Relaxed structures from a DFT study of gaseous InH2(OMe); name: dihydrido(methoxo)indium

They can include metastable forms and fragments. An ion may have rearranged or come apart. Learned potentials proposed many of the starting structures.

The neutral form of InH2(OMe) (1 C, 5 H, 1 In and 1 O atoms, singlet), relaxed in ωB97X-D3(BJ):
8
pbc="F F F"
In 0.801 1.193 0.905
H 0.059 2.36 -0.1
H 1.868 1.258 2.226
C -0.573 -0.964 -0.64
O 0.3 -0.664 0.422
H -1.441 -1.523 -0.27
H -0.065 -1.589 -1.385
H -0.95 -0.07 -1.159

The cation of InH2(OMe) (1 C, 5 H, 1 In and 1 O atoms, charge +1, doublet), relaxed in ωB97X-D3(BJ):
8
pbc="F F F"
In 1.15 1.49 0.881
H 0.083 2.758 0.701
H 2.516 0.582 1.18
C -0.74 -0.97 -0.622
O -0.277 -0.208 0.415
H -1.845 -0.901 -0.61
H -0.568 -2.029 -0.348
H -0.319 -0.721 -1.597

The anion of InH2(OMe) (1 C, 5 H, 1 In and 1 O atoms, charge -1, doublet), relaxed in ωB97X-D3(BJ):
8
pbc="F F F"
In 0.537 0.73 1.504
H 0.212 2.238 0.588
H 2.189 0.593 2.158
C -0.607 -0.706 -0.863
O 0.429 -0.776 0.051
H -1.593 -0.958 -0.423
H -0.445 -1.417 -1.694
H -0.721 0.296 -1.32
